Relaxed crystal structures

KNa2BO3 (Pmmn), relaxed in r2SCAN:
{"group": "Pmmn", "origin": 2, "cell": {"a": 5.581, "b": 5.983, "c": 5.55}, "sites": [["K", "2a", 0.25, 0.25, 0.0779], ["Na", "4e", 0.25, 0.5208, 0.6255], ["B", "2b", 0.25, 0.75, 0.2041], ["O", "2b", 0.25, 0.75, 0.9558], ["O", "4f", 0.5371, 0.25, 0.6648]]}

K3O(NO2) (I4cm), relaxed in r2SCAN:
{"group": "I4cm", "cell": {"a": 7.157, "c": 10.37}, "sites": [["K", "4a", 0, 0, 0], ["K", "8c", 0.1868, 0.6868, 0.2603], ["N", "4b", 0.5, 0, 0.0314], ["O", "4a", 0, 0, 0.2462], ["O", "8c", 0.1054, 0.6054, 0.9657]]}

K3HSe2O8 (C2/c), relaxed in r2SCAN:
{"group": "C2/c", "cell": {"a": 14.928, "b": 5.904, "c": 10.088, "beta": 103.78}, "sites": [["K", "4e", 0, 0.2391, 0.25], ["K", "8f", 0.1947, 0.2662, 0.6518], ["H", "4a", 0, 0, 0], ["Se", "8f", 0.1166, 0.2293, 0.9612], ["O", "8f", 0.0015, 0.1739, 0.9364], ["O", "8f", 0.1287, 0.4624, 0.8808], ["O", "8f", 0.155, 0.2506, 0.1267], ["O", "8f", 0.1592, 0.0082, 0.9001]]}
